Relaxed structures: F-43m GaAs(100) on I-4 Cu2ZnSnSe4(001)

4 cells of GaAs(100) on 2 of Cu2ZnSnSe4(001), with [011] along [110]; the film is strained by +0.5% and +0.5% in the plane and −0.5% along its normal. The learned potential PET-MAD placed the film on the substrate, for up to three pairs of terminations. DFT then relaxed up to 6 Å on each side of the interface, with the rest of the substrate held and the rest of the film rigid, and the same atoms of each slab alone.

The interface (32 As, 16 Cu, 32 Ga, 32 Se, 8 Sn and 8 Zn atoms), relaxed in r2SCAN+rVV10:
128
Lattice="5.6784 5.6784 0 -5.6784 5.6784 0 0 0 56" pbc="T T F"
Se -4.012 4.203 6.666
Cu 5.663 5.675 6.726
Se 3.999 7.167 6.665
Zn 2.839 2.849 6.842
Se 1.232 4.433 6.756
Se -1.236 6.936 6.757
Cu 2.979 5.527 8.127
Cu -2.974 5.829 8.127
Sn -0.254 2.88 8.243
Sn 0.254 8.48 8.244
Se 1.417 1.478 9.684
Se -1.632 4.43 9.743
Se 1.633 6.929 9.742
Se -1.416 9.882 9.687
Zn 0 0 11.06
Cu -2.839 2.839 11.06
Cu 2.839 2.839 11.06
Zn 0 5.678 11.06
Se -1.366 1.518 12.418
Se 1.366 4.161 12.418
Se -1.366 7.196 12.418
Se 1.366 9.839 12.418
Cu 0 2.839 13.892
Sn -2.839 5.678 13.892
Sn 2.839 5.678 13.892
Cu 0 8.518 13.892
Se 1.322 1.473 15.366
Se -1.321 4.205 15.366
Se 1.322 7.151 15.366
Se -1.321 9.884 15.366
Cu 0 0 16.725
Zn -2.839 2.839 16.725
Zn 2.839 2.839 16.725
Cu 0 5.678 16.725
Se -4.205 4.357 18.084
Se 1.473 4.357 18.084
Se -1.473 7 18.084
Se 4.205 7 18.084
Sn 0 2.839 19.557
Cu -2.839 5.678 19.557
Cu 2.839 5.678 19.557
Sn 0 8.518 19.557
Se -1.518 4.312 21.031
Se 4.161 4.312 21.031
Se -4.161 7.045 21.031
Se 1.518 7.045 21.031
Cu -2.837 2.838 22.39
Zn -5.677 5.677 22.375
Zn 0.001 5.677 22.388
Cu -2.837 8.516 22.398
Se -1.352 1.516 23.727
Se 1.349 9.831 23.727
Se 1.367 4.165 23.752
Se -1.369 7.182 23.753
Cu -0.006 2.831 25.214
Sn -2.831 5.636 25.217
Sn 2.832 5.706 25.216
Cu 0.009 8.512 25.214
Se 1.372 1.516 26.67
Se -1.323 4.162 26.695
Se 1.319 7.174 26.695
Se -1.378 9.819 26.669
Cu -0.002 5.666 28.041
Zn -0.004 11.344 28.13
Ga 2.837 8.506 28.211
Ga -2.842 8.505 28.345
As 1.321 4.327 29.413
As -1.326 7.004 29.412
As 4.282 7.068 29.474
As 1.391 9.941 29.474
Ga 0.021 2.85 30.869
Ga 2.809 5.642 30.857
Ga -2.815 5.689 30.857
Ga -0.027 8.48 30.869
As -1.421 4.25 32.275
As -4.262 7.08 32.272
As 1.414 7.08 32.275
As -1.422 9.929 32.272
Ga -0.004 5.665 33.689
Ga -2.843 8.505 33.682
Ga 2.836 8.505 33.682
Ga -0.004 11.344 33.686
As 1.416 4.246 35.097
As -1.423 7.085 35.097
As 4.256 7.085 35.097
As 1.416 9.925 35.097
Ga -0.003 2.827 36.503
Ga -2.842 5.666 36.503
Ga 2.836 5.666 36.503
Ga -0.003 8.505 36.503
As -1.423 4.246 37.908
As -4.262 7.085 37.908
As 1.416 7.085 37.908
As -1.423 9.925 37.908
Ga -0.003 5.666 39.314
Ga -2.843 8.505 39.314
Ga 2.836 8.505 39.314
Ga -0.003 11.344 39.314
As 1.416 4.246 40.72
As -1.423 7.085 40.72
As 4.256 7.085 40.72
As 1.416 9.925 40.72
Ga -0.003 2.827 42.126
Ga -2.842 5.666 42.126
Ga 2.836 5.666 42.126
Ga -0.003 8.505 42.126
As -1.423 4.246 43.531
As -4.262 7.085 43.531
As 1.416 7.085 43.531
As -1.423 9.925 43.531
Ga -0.003 5.666 44.937
Ga -2.843 8.505 44.937
Ga 2.836 8.505 44.937
Ga -0.003 11.344 44.937
As 1.416 4.249 46.335
As -1.421 7.085 46.334
As 4.257 7.085 46.334
As 1.416 9.928 46.335
Ga 0 2.825 47.774
Ga -2.842 5.668 47.778
Ga 2.837 5.668 47.778
Ga 0 8.503 47.774
As -1.616 4.049 49.273
As -4.06 7.287 49.276
As 1.618 7.287 49.276
As -1.616 9.727 49.273
Ga 0.005 5.664 49.365
Ga 0.005 11.343 49.365

The strained slab of F-43m GaAs(100) alone (32 As and 32 Ga atoms), relaxed in r2SCAN+rVV10:
64
Lattice="5.6784 5.6784 0 -5.6784 5.6784 0 0 0 33.6" pbc="T T F"
Ga -2.851 8.498 6.676
Ga 2.828 8.498 6.677
As 1.202 4.448 6.814
As -1.223 6.872 6.814
As 4.456 6.872 6.815
As 1.202 10.126 6.814
Ga -0.01 2.821 8.329
Ga -2.849 5.66 8.33
Ga 2.829 5.66 8.329
Ga -0.01 8.499 8.329
As -1.43 4.239 9.764
As -4.265 7.083 9.765
As 1.414 7.083 9.764
As -1.43 9.918 9.764
Ga -0.007 5.661 11.171
Ga -2.846 8.5 11.175
Ga 2.832 8.5 11.175
Ga -0.007 11.339 11.171
As 1.414 4.242 12.583
As -1.426 7.082 12.583
As 4.253 7.082 12.583
As 1.414 9.921 12.583
Ga -0.006 2.823 13.989
Ga -2.845 5.662 13.989
Ga 2.833 5.662 13.989
Ga -0.006 8.501 13.989
As -1.426 4.242 15.394
As -4.265 7.082 15.394
As 1.414 7.082 15.394
As -1.426 9.921 15.394
Ga -0.006 5.662 16.8
Ga -2.845 8.501 16.8
Ga 2.833 8.501 16.8
Ga -0.006 11.34 16.8
As 1.414 4.242 18.206
As -1.426 7.082 18.206
As 4.253 7.082 18.206
As 1.414 9.921 18.206
Ga -0.006 2.823 19.612
Ga -2.845 5.662 19.612
Ga 2.833 5.662 19.612
Ga -0.006 8.501 19.612
As -1.426 4.242 21.017
As -4.265 7.082 21.017
As 1.414 7.082 21.017
As -1.426 9.921 21.017
Ga -0.006 5.662 22.423
Ga -2.845 8.501 22.423
Ga 2.833 8.501 22.423
Ga -0.006 11.34 22.423
As 1.413 4.245 23.821
As -1.424 7.081 23.82
As 4.255 7.081 23.82
As 1.413 9.924 23.821
Ga -0.003 2.821 25.26
Ga -2.844 5.663 25.264
Ga 2.834 5.663 25.264
Ga -0.003 8.499 25.26
As -1.618 4.045 26.759
As -4.063 7.283 26.762
As 1.615 7.283 26.762
As -1.618 9.723 26.759
Ga 0.003 5.66 26.851
Ga 0.003 11.339 26.851

The interface (32 As, 16 Cu, 32 Ga, 32 Se, 8 Sn and 8 Zn atoms), relaxed in r2SCAN+rVV10:
128
Lattice="5.6784 5.6784 0 -5.6784 5.6784 0 0 0 60.48" pbc="T T F"
Sn -0.952 7.682 7.374
Se 4.329 4.402 8.476
Se -2.009 4.738 8.608
Se -3.674 6.542 8.596
Se 1.361 7.194 8.627
Cu 2.204 5.086 9.214
Cu -2.693 8.419 9.807
Cu -2.834 2.927 9.998
Zn -5.531 5.641 9.987
Zn -0.181 5.693 9.974
Se -1.323 1.534 11.276
Se 1.364 4.112 11.288
Se -1.356 7.229 11.459
Se 1.363 9.806 11.466
Cu 0 2.839 12.846
Sn -2.839 5.678 12.846
Sn 2.839 5.678 12.846
Cu 0 8.518 12.846
Se 1.322 1.473 14.32
Se -1.321 4.205 14.32
Se 1.322 7.151 14.32
Se -1.321 9.884 14.32
Cu 0 0 15.678
Zn -2.839 2.839 15.678
Zn 2.839 2.839 15.678
Cu 0 5.678 15.678
Se -4.205 4.357 17.037
Se 1.473 4.357 17.037
Se -1.473 7 17.037
Se 4.205 7 17.037
Sn 0 2.839 18.511
Cu -2.839 5.678 18.511
Cu 2.839 5.678 18.511
Sn 0 8.518 18.511
Se -1.518 4.312 19.985
Se 4.161 4.312 19.985
Se -4.161 7.045 19.985
Se 1.518 7.045 19.985
Zn 0 0 21.344
Cu -2.839 2.839 21.344
Cu 2.839 2.839 21.344
Zn 0 5.678 21.344
Se -1.366 1.518 22.702
Se 1.366 4.161 22.702
Se -1.366 7.196 22.702
Se 1.366 9.839 22.702
Cu 0.047 2.786 24.189
Sn -2.846 5.685 24.179
Sn 2.846 5.673 24.184
Cu -0.003 8.535 24.161
Se -1.232 4.284 25.594
Se 1.317 7.165 25.602
Se 1.351 1.457 25.741
Se -1.329 9.854 25.656
Zn -2.804 2.919 26.82
Cu 0.024 11.287 27.022
Cu -0.079 5.801 27.075
Zn -2.747 8.451 27.16
Se 1.526 4.448 28.248
Se -1.41 1.461 28.317
Se -1.083 7.371 28.548
Se 1.477 9.813 28.452
Cu -2.616 5.729 28.912
As 1.917 7.45 29.537
Sn -0.199 3.353 29.833
As -4.046 7.149 30.339
Ga 0.449 5.885 31.227
Ga -2.502 2.837 31.45
Ga -2.795 8.265 32.048
Ga -5.112 5.933 32.056
As -0.99 7.028 33.042
As -1.227 1.437 33.127
As -3.856 4.163 33.087
As 1.681 4.402 33.06
Ga 0.334 2.86 34.461
Ga -2.47 5.675 34.494
Ga 0.33 8.48 34.509
Ga 3.135 5.64 34.57
As -1.075 4.249 35.921
As -3.928 7.095 35.898
As -1.067 9.921 35.927
As 1.747 7.096 35.951
Ga -2.502 2.833 37.336
Ga -5.341 5.672 37.336
Ga 0.338 5.672 37.336
Ga -2.502 8.511 37.336
As -1.082 1.413 38.742
As -3.921 4.252 38.742
As 1.757 4.252 38.742
As -1.082 7.091 38.742
Ga 0.338 2.833 40.147
Ga -2.502 5.672 40.147
Ga 3.177 5.672 40.147
Ga 0.338 8.511 40.147
As -1.082 4.252 41.553
As -3.921 7.091 41.553
As 1.757 7.091 41.553
As -1.082 9.931 41.553
Ga -2.502 2.833 42.959
Ga -5.341 5.672 42.959
Ga 0.338 5.672 42.959
Ga -2.502 8.511 42.959
As -1.082 1.413 44.365
As -3.921 4.252 44.365
As 1.757 4.252 44.365
As -1.082 7.091 44.365
Ga 0.338 2.833 45.77
Ga -2.502 5.672 45.77
Ga 3.177 5.672 45.77
Ga 0.338 8.511 45.77
As -1.082 4.252 47.176
As -3.921 7.091 47.176
As 1.757 7.091 47.176
As -1.082 9.931 47.176
Ga -2.515 2.815 48.581
Ga -5.324 5.686 48.588
Ga 0.355 5.686 48.588
Ga -2.515 8.494 48.581
As -1.081 1.415 50.011
As -3.917 4.249 50.011
As 1.761 4.249 50.011
As -1.081 7.094 50.011
Ga -0.018 3.188 51.327
Ga -2.141 5.311 51.322
Ga 3.538 5.311 51.322
Ga -0.018 8.866 51.327
As -1.042 4.293 53.109
As -1.042 9.971 53.109

The strained slab of F-43m GaAs(100) alone (32 As and 32 Ga atoms), relaxed in r2SCAN+rVV10:
64
Lattice="5.6784 5.6784 0 -5.6784 5.6784 0 0 0 38.4" pbc="T T F"
As -1.765 1.849 7.738
As -1.764 7.526 7.736
Ga -0.257 2.464 9.397
Ga -2.379 6.019 9.395
Ga 3.299 6.019 9.396
Ga -0.257 8.142 9.396
As -1.28 4.29 10.729
As -4.207 7.04 10.728
As 1.471 7.041 10.728
As -1.279 9.968 10.729
Ga -2.803 2.885 12.099
Ga 2.875 2.885 12.098
Ga -5.612 5.695 12.217
Ga 0.067 5.695 12.217
As -1.384 1.466 13.562
As -4.185 4.268 13.582
As 1.493 4.268 13.582
As -1.384 7.144 13.561
Ga 0.056 2.865 14.983
Ga -2.783 5.705 14.983
Ga 2.895 5.705 14.983
Ga 0.056 8.544 14.983
As -1.364 4.285 16.389
As -4.203 7.124 16.389
As 1.475 7.124 16.389
As -1.364 9.964 16.389
Ga -2.783 2.865 17.795
Ga -5.623 5.705 17.795
Ga 0.056 5.705 17.795
Ga -2.783 8.544 17.795
As -1.364 1.446 19.201
As -4.203 4.285 19.201
As 1.475 4.285 19.201
As -1.364 7.124 19.201
Ga 0.056 2.865 20.606
Ga -2.783 5.705 20.606
Ga 2.895 5.705 20.606
Ga 0.056 8.544 20.606
As -1.364 4.285 22.012
As -4.203 7.124 22.012
As 1.475 7.124 22.012
As -1.364 9.964 22.012
Ga -2.783 2.865 23.418
Ga -5.623 5.705 23.418
Ga 0.056 5.705 23.418
Ga -2.783 8.544 23.418
As -1.364 1.446 24.824
As -4.203 4.285 24.824
As 1.475 4.285 24.824
As -1.364 7.124 24.824
Ga 0.043 2.848 26.229
Ga -2.766 5.719 26.235
Ga 2.912 5.719 26.235
Ga 0.043 8.527 26.229
As -1.36 4.282 27.658
As -4.202 7.127 27.658
As 1.476 7.127 27.658
As -1.36 9.96 27.658
Ga -3.139 3.221 28.975
Ga 2.539 3.221 28.975
Ga -5.262 5.344 28.969
Ga 0.417 5.344 28.969
As -4.163 4.326 30.756
As 1.515 4.326 30.756

The interface (32 As, 16 Cu, 32 Ga, 32 Se, 8 Sn and 8 Zn atoms), relaxed in r2SCAN+rVV10:
128
Lattice="5.6784 5.6784 0 -5.6784 5.6784 0 0 0 60.48" pbc="T T F"
Se -4.012 4.203 7.497
Se 3.999 7.167 7.496
Se 1.232 4.433 7.587
Cu 5.663 5.675 7.557
Se -1.236 6.936 7.588
Zn 2.839 2.849 7.673
Cu 2.979 5.527 8.958
Cu -2.974 5.829 8.958
Sn -0.254 2.88 9.074
Sn 0.254 8.48 9.076
Se 1.417 1.478 10.515
Se -1.416 9.882 10.518
Se -1.632 4.43 10.575
Se 1.633 6.929 10.573
Zn 0 0 11.891
Cu -2.839 2.839 11.891
Cu 2.839 2.839 11.891
Zn 0 5.678 11.891
Se -1.366 1.518 13.25
Se 1.366 4.161 13.25
Se -1.366 7.196 13.25
Se 1.366 9.839 13.25
Cu 0 2.839 14.724
Sn -2.839 5.678 14.724
Sn 2.839 5.678 14.724
Cu 0 8.518 14.724
Se 1.322 1.473 16.197
Se -1.321 4.205 16.197
Se 1.322 7.151 16.197
Se -1.321 9.884 16.197
Cu 0 0 17.556
Zn -2.839 2.839 17.556
Zn 2.839 2.839 17.556
Cu 0 5.678 17.556
Se -4.205 4.357 18.915
Se 1.473 4.357 18.915
Se -1.473 7 18.915
Se 4.205 7 18.915
Sn 0 2.839 20.389
Cu -2.839 5.678 20.389
Cu 2.839 5.678 20.389
Sn 0 8.518 20.389
Se -1.518 4.312 21.863
Se 4.161 4.312 21.863
Se -4.161 7.045 21.863
Se 1.518 7.045 21.863
Zn -0.002 0.005 23.241
Cu -2.813 2.816 23.225
Zn -0.013 5.693 23.246
Cu -2.817 8.497 23.227
Se -1.37 1.501 24.611
Se 1.353 4.13 24.555
Se -1.363 7.198 24.623
Se 1.381 9.825 24.561
Cu 0.093 2.751 26.09
Sn 2.897 5.534 26.068
Sn -2.952 5.741 26.089
Cu -0.059 8.639 26.08
Se -1.237 4.3 27.476
Se 1.408 7.202 27.464
Se 1.394 1.519 27.627
Se -1.329 9.894 27.619
Zn -2.251 2.371 28.472
Cu -0.468 6.285 28.573
As -1.939 7.633 29.748
As -0.869 0.909 29.81
Ga -0.272 2.416 31.604
Ga 3.302 6.044 31.608
Ga -2.425 6.148 31.565
Ga -0.444 8.18 31.557
As -1.359 4.281 32.786
As 1.45 7.142 32.784
As -4.193 7.106 32.974
As -1.357 9.971 32.966
Ga -2.8 2.879 34.24
Ga 0.069 5.69 34.245
Ga 2.878 2.888 34.357
Ga -5.607 5.69 34.374
As -1.384 1.465 35.713
As -4.181 4.263 35.734
As 1.455 4.307 35.731
As -1.35 7.111 35.708
Ga 0.055 2.867 37.131
Ga -2.784 5.706 37.131
Ga 2.894 5.706 37.131
Ga 0.055 8.546 37.131
As -1.365 4.287 38.537
As -4.204 7.126 38.537
As 1.474 7.126 38.537
As -1.365 9.965 38.537
Ga -2.784 2.867 39.942
Ga -5.624 5.706 39.942
Ga 0.055 5.706 39.942
Ga -2.784 8.546 39.942
As -1.365 1.447 41.348
As -4.204 4.287 41.348
As 1.474 4.287 41.348
As -1.365 7.126 41.348
Ga 0.055 2.867 42.754
Ga -2.784 5.706 42.754
Ga 2.894 5.706 42.754
Ga 0.055 8.546 42.754
As -1.365 4.287 44.16
As -4.204 7.126 44.16
As 1.474 7.126 44.16
As -1.365 9.965 44.16
Ga -2.784 2.867 45.565
Ga -5.624 5.706 45.565
Ga 0.055 5.706 45.565
Ga -2.784 8.546 45.565
As -1.365 1.447 46.971
As -4.204 4.287 46.971
As 1.474 4.287 46.971
As -1.365 7.126 46.971
Ga 0.042 2.85 48.376
Ga -2.767 5.721 48.383
Ga 2.911 5.721 48.383
Ga 0.042 8.528 48.376
As -1.361 4.283 49.806
As -4.203 7.128 49.806
As 1.475 7.128 49.806
As -1.361 9.962 49.806
Ga -3.14 3.222 51.122
Ga 2.538 3.222 51.122
Ga -5.263 5.346 51.117
Ga 0.416 5.346 51.117
As -4.165 4.327 52.904
As 1.514 4.327 52.904
